Relaxed structures from a DFT study of one Kr atom in hydrogenated amorphous carbon (a-C:H) with 36% H (modelled as C96H54)

They can include metastable forms, forms that only their symmetry keeps from distorting, and reference structures, such as a clean host or a free molecule. Many lattices were held, and may come from another functional. Learned potentials proposed many of the starting structures, and made any amorphous part.

A cell of the film with one added Kr (96 C, 54 H and 1 Kr atoms), relaxed in r2SCAN+rVV10:
151
Lattice="10.7473 0.3536 -0.4012 0.3643 10.5451 0.0131 -0.4098 0.0125 10.3852" pbc="T T T"
C 9.976 5.819 -0.071
H 1.188 2.857 -0.001
C 3.373 7.945 0.117
C 6.388 5.522 0.239
C 7.705 5.837 0.229
C 0.423 8.002 0.19
C 9.786 10.359 0.16
H 3.524 2.227 0.309
H 5.833 2.473 0.315
C 8.08 8.354 0.352
H 1.214 4.978 0.461
H 10.57 1.612 0.556
H 3.824 3.937 0.62
H 2.622 6.062 0.748
C 10.3 8.09 0.751
C 6.664 8.777 0.75
H 8.859 1.741 0.909
C 5.45 6.615 0.861
C 9.724 1.066 0.994
C 8.266 6.964 1.017
C 9.264 9.141 0.979
C 9.777 6.739 1.119
H 3.236 8.327 1.134
H 6.686 9.757 1.247
H 4.635 6.125 1.403
C 6.196 7.654 1.752
H 4.208 1.322 2.202
C 7.515 7.14 2.274
H 1.765 1.745 2.361
C 8.887 9.364 2.416
C 9.96 0.869 2.509
C 10.271 6.277 2.471
H 3.536 3.702 2.709
H 0.31 5.173 2.809
H 4.855 9.072 2.793
H 7.415 6.221 2.864
H 9.722 1.837 2.968
C 5.546 8.248 3.008
C 1.773 0.98 3.145
H 5.832 2.82 3.135
C 8.042 8.269 3.143
C 9.322 10.423 3.119
H 10.6 3.838 3.227
C 4.372 1.237 3.284
H 4.507 5.789 3.308
C 0.653 0.273 3.394
H 5.092 0.424 3.429
H 8.046 3.8 3.469
H 7.753 2.03 3.558
H 4.983 7.504 3.574
C 3.952 3.678 3.724
C 9.972 6.702 3.731
Kr 2.308 7.665 3.714
C 4.994 2.546 3.789
C 6.744 8.695 3.817
C 3.037 0.922 4.011
C 4.678 4.958 3.979
H 1.865 3.349 4.106
C 9.054 7.785 4.144
C 10.082 3.92 4.173
H 1.081 10.084 4.211
C 8.737 3.913 4.295
C 7.675 1.395 4.423
C 8.643 10.75 4.405
H 3.452 10.458 4.462
C 2.78 3.343 4.71
C 10.663 6.149 4.906
C 5.583 5.029 4.956
C 6.821 9.226 5.029
H 6.184 5.926 5.115
C 2.934 1.907 5.232
C 5.452 2.474 5.256
H 2.245 5.295 5.263
C 9.196 8.525 5.272
H 0.812 1.494 5.384
C 10.648 4.629 5.382
C 6.748 1.665 5.529
C 8.206 9.672 5.476
C 8.351 4.202 5.666
H 5.954 9.409 5.662
H 6.372 0.69 5.78
C 2.475 4.377 5.811
H 0.449 8.832 5.786
C 5.739 3.879 5.895
C 10.547 8.486 5.95
C 1.69 1.521 6.035
C 4.27 1.841 6.067
C 0.278 6.704 6.228
H 4.459 0.773 6.256
C 9.471 4.565 6.339
H 10.1 10.809 6.307
H 1.818 0.512 6.465
C 7.171 3.792 6.511
C 1.21 3.967 6.572
H 3.659 5.863 6.72
C 7.379 2.272 6.883
C 3.456 4.819 6.947
C 8.213 10.1 7.023
C 1.506 2.516 7.134
C 4.761 4.043 7.146
H 5.269 6.659 7.103
C 9.18 0.325 7.239
H 7.398 5.751 7.234
C 8.872 1.837 7.323
C 4.242 2.591 7.435
C 0.768 6.291 7.471
H 8.298 9.12 7.505
C 9.836 2.725 7.661
C 7.161 4.766 7.664
C 9.625 4.254 7.814
C 1.166 4.923 7.789
C 7.074 10.764 7.813
C 6.479 1.551 7.921
C -0.011 8.426 7.856
C 2.814 2.471 7.984
C 5.351 6.323 8.144
C 5.701 4.825 8.192
C 10.38 9.895 8.151
C 0.541 2.116 8.301
C 2.608 4.843 8.302
H 2.779 1.451 8.405
C 0.563 7.234 8.418
H 6.447 10.086 8.372
H 6.218 6.862 8.534
H 0.745 1.071 8.566
C 5.15 2.022 8.571
C 8.309 4.439 8.631
H 4.704 1.078 8.916
C 0.219 4.408 8.894
H 8.119 3.431 9.023
C 4.175 6.667 8.974
H 5.803 8.696 9.022
C 2.526 3.453 9.076
C 3.009 6.027 9.11
C 1 3.158 9.349
C 5.735 4.317 9.656
H 7.823 8.321 9.651
C 10.585 9.831 9.679
C 4.952 3.005 9.85
H 6.709 3.865 9.765
C 8.411 5.329 9.83
C 0.721 6.895 9.845
H 2.652 8.739 9.795
H 8.582 10.663 9.848
H 4.665 9.681 9.928
C 5.274 8.771 9.973
C 0.127 5.406 10.085
C 4.384 7.561 10.15
C 3.469 3.174 10.23
C 2.199 6.69 10.218
H 0.725 10.086 10.331

A cell of the film with one added Kr (96 C, 54 H and 1 Kr atoms), relaxed in r2SCAN+rVV10:
151
Lattice="10.3163 0.1272 0.0438 0.1271 10.4999 -0.0639 0.0438 -0.0637 10.2282" pbc="T T T"
C 4.439 6.592 0.022
C 3.763 0.307 0.083
C 6.345 8.505 0.083
C 8.205 10.029 0.129
C 5.005 4.094 0.243
C 9.672 10.369 0.231
H 9.612 0.944 0.44
H 6.378 1.62 0.536
H 3.865 7.395 0.489
C 0.954 8.377 0.738
C 2.254 9.178 0.848
H 8.802 2.92 0.903
C 4.722 0.356 1.027
H 3.795 2.558 0.954
C 4.454 5.41 0.969
C 8.794 6.747 1.039
C 7.772 5.572 1.208
C 5.593 1.595 1.291
C 4.781 2.917 1.266
C 2.955 5.204 1.3
C 10.156 6.301 1.407
C 6.521 6.43 1.428
C 0.948 6.949 1.39
H 0.245 1.72 1.508
C 10.2 9.561 1.454
H 7.223 3.015 1.635
C 6.468 8.995 1.556
C 7.76 9.93 1.589
H 0.258 4.074 1.694
C 5.127 9.662 1.806
C 8.285 3.082 1.855
C 5.321 5.828 2.073
C 2.156 6.372 2.076
C 10.01 5.027 2.196
C 8.415 7.65 2.192
C 8.895 9.055 2.156
C 2.708 9.53 2.2
H 2.304 3.267 2.315
C 8.455 4.576 2.29
H 2.859 7.18 2.264
C 6.902 7.679 2.253
C 3.021 4.09 2.442
H 4.823 6.721 2.434
C 10.218 1.482 2.525
C 4.101 9.135 2.488
C 7.561 0.675 2.623
C 6.227 1.344 2.621
C 4.433 3.526 2.643
C 0.441 10.371 2.6
C 8.679 1.863 2.776
C 1.847 10.101 3.044
H 8.792 7.179 3.101
H 0.478 1.935 3.201
C 5.242 4.817 3.227
H 4.281 8.299 3.159
H 8.96 9.288 3.214
H 6.542 7.601 3.29
C 0.315 5.211 3.521
C 1.728 5.807 3.48
H 10.207 10.212 3.55
H 7.649 0.171 3.589
C 5.562 1.619 3.762
C 4.402 2.507 3.756
C 7.961 4.691 3.78
C 2.803 4.797 3.8
H 4.019 6.531 3.844
H 10.012 6.147 3.964
C 4.161 5.49 4.136
H 8.15 5.718 4.07
H 6.381 3.365 4.226
C 6.439 4.441 4.186
H 1.745 6.639 4.189
C 8.631 2.239 4.304
C 0.09 4.018 4.367
C 2.262 10.282 4.488
H 3.18 0.099 4.559
C 8.937 3.76 4.604
H 9.463 1.666 4.742
C 3.523 2.638 4.77
C 1.087 3.333 4.93
C 2.517 3.756 4.873
H 6.299 0.1 5.027
H 1.544 0.576 5.025
C 6.182 1.184 5.067
H 4.145 8.405 5.194
H 8.844 8.727 5.192
C 7.464 1.941 5.287
C 2.129 9.016 5.285
H 9.088 6.562 5.391
H 0.871 2.449 5.528
C 4.72 5.521 5.528
H 7.239 9.4 5.519
H 3.563 1.96 5.621
C 5.929 4.917 5.612
C 3.15 8.182 5.586
H 1.134 8.772 5.665
H 5.526 1.397 5.916
H 2.72 4.231 5.853
C 8.056 8.82 5.947
C 8.229 6.409 6.034
C 8.672 3.822 6.116
C 7.629 2.739 6.343
C 7.564 7.488 6.413
H 1.005 5.472 6.467
H 9.599 3.564 6.634
C 3.066 7.099 6.551
C 3.978 6.071 6.661
C 8.116 5.128 6.762
C 6.594 4.725 6.99
C 0.89 6.222 7.246
H 8.584 10.524 7.248
H 5.678 8.001 7.329
C 8.523 9.43 7.265
C 6.78 3.267 7.382
C 1.893 7.159 7.462
H 9.509 9.03 7.512
C 6.687 7.7 7.645
H 3.985 4.284 7.803
C 4.249 5.346 7.967
H 2.553 9.99 7.958
C 8.882 5.466 8.057
C 10.051 6.418 8.055
C 7.433 8.946 8.242
C 5.843 5.293 8.252
H 3.793 8.816 8.284
H 6.706 9.768 8.296
Kr 0.997 2.004 8.406
H 9.289 4.521 8.446
C 1.796 8.081 8.524
C 2.812 9.167 8.646
C 6.619 3.034 8.687
C 6.563 6.547 8.713
H 6.933 2.095 9.135
C 7.94 6.053 9.112
C 9.978 7.311 9.124
C 3.579 5.788 9.258
C 6.254 4.262 9.499
H 1.915 4.426 9.539
C 0.769 7.949 9.471
H 10.276 10.094 9.547
H 3.715 1.083 9.613
H 4.307 3.761 9.727
C 7.793 8.632 9.69
C 8.66 7.255 9.835
H 5.712 9.105 9.772
H 7.587 0.248 9.868
H 8.391 4.121 9.921
C 2.648 5.091 9.989
C 2.975 9.658 10.037
C 7.629 4.883 10.061
C 5.962 6.986 10.146

A cell of the film with one added Kr (96 C, 54 H and 1 Kr atoms), relaxed in r2SCAN+rVV10:
151
Lattice="10.3163 0.1272 0.0438 0.1271 10.4999 -0.0639 0.0438 -0.0637 10.2282" pbc="T T T"
C 4.476 6.597 0.008
C 6.387 8.52 0.08
C 8.261 10.028 0.134
C 3.68 0.35 0.217
C 5.062 4.101 0.227
C 9.728 10.367 0.246
H 9.667 0.943 0.451
H 6.361 1.586 0.474
H 3.895 7.397 0.472
C 0.975 8.358 0.778
H 3.837 2.596 0.944
H 8.893 2.94 0.902
C 2.266 9.144 0.909
C 4.5 5.415 0.955
C 4.716 0.365 1.068
C 8.833 6.749 1.051
C 4.831 2.933 1.249
C 7.811 5.58 1.213
C 5.615 1.596 1.268
C 3 5.201 1.287
C 10.192 6.293 1.415
C 6.56 6.442 1.424
C 0.981 6.938 1.406
H 0.323 1.699 1.507
C 10.237 9.557 1.481
H 7.295 2.999 1.594
C 6.506 9.005 1.556
C 7.805 9.938 1.59
H 0.301 4.068 1.695
C 8.351 3.087 1.842
C 5.161 9.659 1.814
C 5.36 5.84 2.061
C 2.2 6.369 2.067
C 10.054 5.022 2.197
H 2.904 7.178 2.244
C 8.452 7.656 2.201
C 8.929 9.061 2.171
H 2.361 3.272 2.311
C 8.5 4.578 2.29
C 6.94 7.688 2.252
C 2.739 9.496 2.256
C 3.074 4.099 2.432
H 4.854 6.731 2.417
C 10.285 1.481 2.527
C 4.147 9.124 2.517
C 7.618 0.693 2.607
C 6.29 1.368 2.578
C 4.487 3.544 2.625
C 0.482 10.367 2.628
C 8.748 1.873 2.767
H 8.824 7.185 3.112
C 1.881 10.083 3.091
H 0.546 1.939 3.199
C 5.293 4.833 3.218
H 4.351 8.294 3.188
H 8.982 9.295 3.228
H 6.573 7.609 3.286
C 0.371 5.215 3.516
C 1.782 5.812 3.472
H 7.678 0.199 3.58
H 10.229 10.228 3.572
C 5.635 1.654 3.714
C 4.458 2.52 3.721
C 8.016 4.7 3.778
C 2.857 4.806 3.791
H 4.067 6.544 3.841
H 10.066 6.15 3.961
C 4.212 5.503 4.13
H 8.205 5.729 4.06
H 6.429 3.38 4.217
C 6.491 4.456 4.181
H 1.8 6.647 4.177
C 8.708 2.258 4.294
C 0.153 4.03 4.368
C 2.293 10.288 4.531
H 3.212 0.105 4.595
C 9.005 3.777 4.601
H 9.542 1.687 4.731
C 3.574 2.636 4.731
C 1.149 3.348 4.938
C 2.579 3.76 4.859
C 6.251 1.266 5.021
H 6.286 0.177 5.09
H 1.575 0.589 5.056
H 4.174 8.414 5.214
H 8.856 8.762 5.171
C 7.547 1.974 5.262
C 2.164 9.031 5.341
H 9.134 6.593 5.381
C 4.768 5.532 5.524
H 3.598 1.944 5.563
H 0.934 2.477 5.557
C 5.978 4.929 5.606
C 3.187 8.194 5.625
H 7.266 9.444 5.559
H 1.174 8.792 5.736
H 5.6 1.622 5.801
H 2.804 4.223 5.84
C 8.089 8.845 5.949
C 8.279 6.433 6.028
C 8.744 3.844 6.113
C 7.707 2.758 6.332
C 7.602 7.506 6.405
H 1.057 5.481 6.482
H 9.672 3.598 6.638
C 3.115 7.107 6.584
C 4.027 6.075 6.665
C 8.171 5.149 6.754
C 6.65 4.738 6.98
C 0.939 6.222 7.269
H 5.73 8.032 7.345
C 8.598 9.417 7.268
H 8.683 10.511 7.271
C 6.856 3.285 7.373
C 1.944 7.154 7.503
H 9.579 8.99 7.488
Kr 4.625 0.677 7.617
C 6.738 7.713 7.647
H 4.048 4.277 7.79
C 4.303 5.339 7.961
H 2.454 9.987 8.04
C 8.923 5.475 8.058
C 10.096 6.417 8.07
C 5.898 5.3 8.246
C 7.509 8.94 8.249
H 3.767 8.874 8.327
H 6.803 9.771 8.303
H 9.319 4.524 8.44
C 1.826 8.059 8.579
C 6.713 3.058 8.681
C 6.608 6.557 8.71
C 2.785 9.181 8.713
H 7.051 2.131 9.135
C 7.982 6.062 9.115
C 10.013 7.301 9.145
C 3.624 5.776 9.247
C 6.317 4.274 9.493
H 1.982 4.383 9.526
C 0.796 7.929 9.511
H 10.343 10.089 9.568
H 4.372 3.765 9.705
C 7.846 8.631 9.698
C 8.699 7.254 9.847
H 5.761 9.13 9.767
H 7.65 0.248 9.867
H 3.503 1.191 9.88
H 8.445 4.139 9.929
C 2.697 5.072 9.977
C 7.678 4.896 10.065
C 6 6.999 10.137
C 2.95 9.665 10.109

A cell of the film with one added Kr (96 C, 54 H and 1 Kr atoms), relaxed in r2SCAN+rVV10:
151
Lattice="10.3738 -0.4074 0.0227 -0.4017 10.5563 0.1752 0.0237 0.1785 10.1646" pbc="T T T"
C 5.764 2.313 0.23
C 5.976 4.815 0.249
C 5.151 7.207 0.19
H 1.239 9.335 0.299
C 3.74 9.3 0.325
C 4.984 3.677 0.384
C 3.391 1.385 0.548
C 4.954 1.03 0.638
H 9.665 6.024 0.68
C 0.776 2.177 0.828
C 6.181 6.202 0.832
H 10.134 2.161 0.918
H 6.656 2.389 0.855
H 7.171 8.932 0.853
H 2.103 6.344 0.985
C 8.723 6.46 1.015
H 2.831 0.591 1.056
C 3.173 6.224 1.13
H 3.019 9.662 1.055
C 4.55 8.31 1.158
C 3.066 2.629 1.258
H 1.304 7.897 1.302
H 0.766 1.212 1.357
C 1.819 3.05 1.453
C 4.091 3.63 1.559
H 1.094 5.07 1.949
C 6.897 8.945 1.911
C 5.346 0.309 1.994
C 3.313 4.89 1.991
H 7.296 1.173 2.094
C 3.723 7.362 2.092
C 5.412 9.288 2.073
C 8.591 7.033 2.221
C 1.853 4.342 2.255
C 1.462 8.286 2.293
H -0.267 9.528 2.251
H 4.725 3.291 2.386
C 6.175 6.432 2.369
H 7.547 9.684 2.378
H 4.444 0.273 2.626
C 7.218 7.584 2.616
C 6.457 0.994 2.77
H 6.601 5.545 2.862
C 2.628 8.034 2.905
C 0.24 8.836 2.937
H 9.472 4.538 2.98
C 4.725 6.656 3.06
C 9.748 7.189 3.13
H 5.189 9.007 3.105
H 8.193 3.102 3.334
C 3.989 5.27 3.338
Kr 9.495 0.784 3.444
H 6.828 0.235 3.474
H 4.842 4.612 3.536
C 6.308 2.178 3.683
H 7.246 7.808 3.691
H 1.319 0.017 3.812
C 1.805 4.133 3.775
H 2.088 3.075 3.939
C -0.118 6.647 3.899
C 7.331 2.998 3.975
C 9.8 4.846 3.98
C 0.595 9.548 4.223
H -0.02 3.296 4.322
C 2.755 8.339 4.342
H 4.442 2.989 4.414
C 2.952 4.9 4.408
C 4.911 7.282 4.409
C 0.458 4.263 4.498
H 0.761 6.884 4.496
H 8.916 4.775 4.611
C 5.243 2.31 4.725
H 4.744 1.36 4.933
H 5.835 7.046 4.937
H -0.285 9.641 4.863
C 1.73 8.98 4.986
C 3.93 7.926 5.07
C 7.316 3.506 5.4
H 9.015 2.215 5.492
H 7.27 4.599 5.509
H 5.55 10.338 5.605
C 3.082 4.691 5.746
H 5.048 5.472 5.798
H 8.79 6.727 5.843
C 6.036 2.852 5.945
C 0.635 4.261 5.991
C 6.693 0.259 6.058
H 3.675 10.372 6.088
C 8.532 2.882 6.204
H 7.746 9.242 6.178
C 1.835 9.418 6.357
C 1.903 4.22 6.548
C 4.381 4.951 6.489
C 4.048 8.316 6.529
C 7.451 10.226 6.541
H 9.663 0.726 6.564
H 3.781 2.046 6.557
C 6.499 1.578 6.748
H 5.114 8.544 6.701
C 9.724 3.75 6.834
C 8.534 6.275 6.796
H -0.225 9.512 6.825
C 3.267 9.614 6.773
C 5.162 3.66 6.959
C 0.787 9.742 7.149
C 8.765 0.535 7.179
H 2.474 1.167 7.287
C 7.923 1.883 7.266
C 9.109 5.047 7.345
C 4.298 2.486 7.403
C 4.066 5.883 7.64
C 3.711 7.292 7.596
H 7.071 7.682 7.6
C 7.634 6.758 7.685
C 5.468 1.578 7.934
C 2.076 3.63 7.909
H 9.794 1.967 7.971
C 2.65 0.622 8.213
C 9.989 3.004 8.166
C 3.368 10.133 8.183
C 5.71 3.886 8.392
C 9.3 -0.082 8.498
C 5.001 0.283 8.51
C 3.347 2.987 8.497
H 8.953 9.387 8.512
C 1.019 10.316 8.531
C 0.987 3.226 8.596
C 8.636 4.861 8.598
C 7.732 2.38 8.712
C 6.226 2.541 8.915
C 4.026 5.464 8.927
C 7.596 5.894 8.923
C 3.379 7.678 8.855
C 0.361 0.639 9.067
C 8.815 3.463 9.083
C 6.436 4.973 9.134
C 4.346 4.03 9.179
C 3 9.037 9.243
H 8.544 0.005 9.286
C 2.732 1.745 9.294
H 0.915 8.248 9.274
H 8.008 1.558 9.376
C 1.176 2.043 9.508
H 5.643 7.85 9.481
C 1.462 9.182 9.451
C 4.99 0.093 9.833
C 3.85 6.627 9.884
H 7.533 7.758 9.938
H 0.24 0.187 10.058
H 9.024 3.416 10.155
C 7.584 6.714 10.261

A cell of the film with one added Kr (96 C, 54 H and 1 Kr atoms), relaxed in r2SCAN+rVV10:
151
Lattice="10.3738 -0.4074 0.0227 -0.4017 10.5563 0.1752 0.0237 0.1785 10.1646" pbc="T T T"
C 5.785 2.357 0.222
C 5.982 4.857 0.212
C 5.139 7.247 0.174
C 3.756 9.348 0.327
H 1.294 9.421 0.349
C 4.998 3.72 0.365
C 4.99 1.071 0.636
C 3.413 1.437 0.553
H 9.633 5.968 0.588
C 0.775 2.252 0.844
H 6.679 2.438 0.846
C 6.175 6.243 0.788
H 7.217 8.931 0.81
H 10.146 2.276 0.913
C 8.705 6.431 0.925
H 2.09 6.413 0.979
H 2.851 0.652 1.069
C 3.162 6.289 1.122
H 3.043 9.716 1.063
C 3.08 2.699 1.232
C 4.557 8.353 1.153
H 1.224 8.044 1.349
H 0.723 1.307 1.415
C 1.836 3.126 1.427
C 4.106 3.695 1.543
H 1.111 5.141 1.922
C 6.947 8.944 1.869
C 5.434 0.322 1.974
C 3.322 4.958 1.976
C 5.465 9.305 2.042
H 7.425 1.163 2.111
C 8.581 6.961 2.147
C 3.703 7.428 2.091
C 1.869 4.416 2.231
C 6.168 6.466 2.334
H 7.611 9.676 2.337
H 4.735 3.355 2.374
C 1.39 8.335 2.371
H 9.977 9.099 2.505
H 4.556 0.285 2.629
C 7.246 7.579 2.57
C 6.563 0.966 2.763
H 6.566 5.564 2.823
H 9.506 4.316 2.877
C 2.574 8.061 2.941
C 4.715 6.722 3.047
C 9.727 7.03 3.049
C 0.127 8.738 3.068
H 5.256 9.028 3.079
C 3.99 5.342 3.33
H 8.372 2.831 3.435
H 6.921 0.187 3.453
H 4.839 4.682 3.538
H 7.304 7.798 3.644
C 6.394 2.137 3.68
C 1.836 4.202 3.744
Kr 2.387 0.996 3.84
C -0.119 6.466 3.767
H 2.225 3.2 3.877
C 9.801 4.672 3.871
C 7.45 2.885 4.001
H 0.108 3.139 4.283
H 4.522 3.019 4.362
C 2.952 4.986 4.4
H 0.752 6.703 4.377
C 4.902 7.37 4.388
C 2.673 8.307 4.393
C 0.485 4.164 4.455
H 8.905 4.635 4.48
C 0.278 9.146 4.522
C 5.307 2.333 4.695
H 0.022 10.196 4.686
H 4.796 1.396 4.918
H 5.837 7.165 4.91
C 3.905 7.976 5.071
H 9.907 8.188 5.134
C 1.622 8.855 5.1
C 7.387 3.47 5.388
H 7.361 4.566 5.443
H 9.058 2.159 5.504
H 5.57 10.352 5.603
C 3.091 4.735 5.731
H 8.714 6.64 5.723
H 5.057 5.521 5.788
C 6.078 2.869 5.927
C 0.647 4.236 5.957
C 6.71 0.267 6.067
H 3.606 10.395 6.077
C 8.572 2.849 6.204
H 7.755 9.24 6.209
C 1.801 9.371 6.432
H 3.791 2.066 6.538
C 1.912 4.238 6.525
C 4.393 4.989 6.475
C 4.042 8.356 6.53
H 9.676 0.705 6.606
C 7.459 10.224 6.569
C 6.517 1.591 6.747
C 8.496 6.238 6.707
H 5.107 8.591 6.693
C 9.741 3.736 6.81
C 3.239 9.634 6.784
C 5.18 3.689 6.935
H -0.246 9.452 6.95
C 8.772 0.53 7.217
C 0.767 9.726 7.23
H 2.454 1.195 7.294
C 7.942 1.883 7.276
C 9.102 5.04 7.288
C 4.311 2.514 7.382
H 7.02 7.653 7.48
C 4.067 5.919 7.632
C 7.604 6.745 7.592
C 3.71 7.33 7.593
C 5.477 1.608 7.922
C 2.083 3.658 7.897
H 9.807 1.984 7.99
C 2.644 0.656 8.223
C 10.002 3.026 8.162
C 3.362 10.17 8.187
C 5.715 3.914 8.369
C 5.001 0.32 8.502
C 3.357 3.017 8.482
C 8.634 4.885 8.547
C 9.298 -0.059 8.551
C 0.998 3.258 8.595
H 8.949 9.406 8.593
C 1.018 10.351 8.577
C 7.743 2.41 8.707
C 6.236 2.575 8.903
C 4.022 5.497 8.918
C 7.585 5.918 8.855
C 3.372 7.717 8.852
C 0.363 0.675 9.11
C 8.823 3.501 9.064
C 6.436 5.002 9.096
C 4.353 4.062 9.161
H 8.544 0.051 9.336
C 2.744 1.784 9.297
C 3.005 9.078 9.254
H 8.015 1.603 9.391
H 0.915 8.306 9.37
C 1.182 2.084 9.526
H 5.621 7.902 9.465
C 1.479 9.237 9.506
C 5.002 0.137 9.825
C 3.84 6.669 9.876
H 7.538 7.793 9.864
H 0.249 0.236 10.107
H 9.023 3.478 10.137
C 7.574 6.747 10.184

A cell of the film with one added Kr (96 C, 54 H and 1 Kr atoms), relaxed in r2SCAN+rVV10:
151
Lattice="10.3738 -0.4074 0.0227 -0.4017 10.5563 0.1752 0.0237 0.1785 10.1646" pbc="T T T"
C 5.771 2.324 0.223
C 5.965 4.817 0.243
C 5.168 7.212 0.195
C 3.782 9.313 0.332
C 4.977 3.682 0.374
H 1.386 9.588 0.358
C 4.983 1.038 0.639
C 3.407 1.387 0.56
C 0.758 2.203 0.849
H 6.666 2.411 0.844
H 9.65 5.954 0.773
C 6.181 6.196 0.838
H 10.135 2.238 0.922
H 7.222 8.912 0.87
H 2.123 6.383 1.022
H 2.855 0.596 1.077
C 3.189 6.253 1.143
C 8.711 6.411 1.062
H 3.081 9.681 1.076
C 4.581 8.318 1.161
C 3.073 2.637 1.262
H 1.272 7.93 1.293
H 0.694 1.254 1.411
C 1.826 3.062 1.449
C 4.096 3.643 1.557
H 1.099 5.082 1.941
C 6.934 8.934 1.925
C 5.41 0.308 1.988
C 3.32 4.908 1.99
H 7.402 1.151 2.105
C 3.728 7.392 2.097
C 5.452 9.289 2.07
C 1.86 4.355 2.245
H -0.331 9.508 2.228
C 8.581 7.006 2.257
C 1.438 8.319 2.283
H 4.739 3.312 2.379
C 6.165 6.436 2.381
H 7.595 9.665 2.4
H 4.523 0.289 2.642
C 7.219 7.575 2.638
C 6.542 0.963 2.762
H 6.578 5.545 2.88
C 2.613 8.087 2.889
C 0.204 8.855 2.932
H 9.476 4.531 2.956
C 4.71 6.678 3.072
H 5.222 9.012 3.103
C 9.749 7.179 3.15
C 3.98 5.288 3.344
H 8.332 2.901 3.403
H 6.904 0.196 3.463
H 4.837 4.637 3.545
H 1.193 0.117 3.747
C 6.37 2.14 3.669
H 7.233 7.8 3.712
C 1.809 4.126 3.76
H 2.112 3.073 3.913
C -0.092 6.627 3.891
C 7.415 2.91 3.984
C 9.81 4.826 3.958
C 0.53 9.634 4.195
H -0.021 3.246 4.265
C 2.718 8.414 4.327
H 4.495 3.005 4.354
C 2.941 4.902 4.405
C 4.872 7.314 4.415
C 0.451 4.222 4.468
H 0.801 6.855 4.472
H 8.921 4.763 4.581
C 5.275 2.312 4.683
H 4.749 1.373 4.882
H 10.015 9.305 4.855
H 5.783 7.078 4.966
C 1.694 9.08 4.963
C 3.885 7.969 5.062
C 7.358 3.453 5.386
H 9.018 2.119 5.476
H 7.335 4.547 5.474
H 5.542 10.33 5.579
C 3.07 4.681 5.74
H 5.027 5.48 5.785
H 8.698 6.67 5.791
C 6.05 2.841 5.923
C 6.68 0.238 6.05
C 0.622 4.216 5.966
H 3.665 10.401 6.1
C 8.543 2.808 6.185
H 7.714 9.204 6.183
C 1.811 9.464 6.354
H 3.785 2.045 6.54
C 1.89 4.178 6.527
C 4.369 4.958 6.482
C 4.024 8.346 6.523
C 7.427 10.189 6.547
H 9.644 0.671 6.573
C 6.491 1.56 6.737
H 5.091 8.58 6.674
C 9.702 3.695 6.803
C 8.462 6.225 6.753
C 3.248 9.641 6.777
C 5.164 3.664 6.943
H -0.237 9.514 6.86
C 8.746 0.491 7.191
C 0.776 9.736 7.183
H 2.475 1.184 7.289
C 7.916 1.842 7.261
C 9.003 4.975 7.274
C 4.3 2.485 7.389
C 4.06 5.902 7.636
C 3.722 7.318 7.599
H 7.084 7.689 7.612
C 7.621 6.749 7.681
C 5.462 1.582 7.922
C 2.065 3.576 7.882
H 9.776 1.935 7.965
C 9.977 2.973 8.15
C 2.646 0.641 8.215
C 3.361 10.151 8.191
C 5.704 3.891 8.379
C 9.286 -0.105 8.516
C 4.999 0.296 8.506
C 3.344 2.98 8.488
C 8.556 4.803 8.536
H 8.957 9.363 8.542
C 0.977 3.177 8.573
C 1.021 10.336 8.554
C 7.722 2.353 8.702
C 6.221 2.544 8.903
C 4.017 5.477 8.925
C 7.588 5.881 8.915
C 3.391 7.706 8.863
Kr 0.913 6.159 9.042
C 0.345 0.635 9.089
C 8.795 3.435 9.061
C 6.418 4.98 9.126
C 4.335 4.035 9.168
H 8.531 -0.02 9.304
C 2.734 1.745 9.306
C 3.009 9.063 9.264
H 7.979 1.531 9.374
C 1.164 2.033 9.528
H 5.667 7.851 9.488
H 0.858 8.425 9.549
C 1.497 9.299 9.546
C 5.017 0.104 9.828
C 3.861 6.647 9.89
H 7.57 7.73 9.958
H 0.216 0.178 10.076
H 9.002 3.426 10.134
C 7.597 6.684 10.277
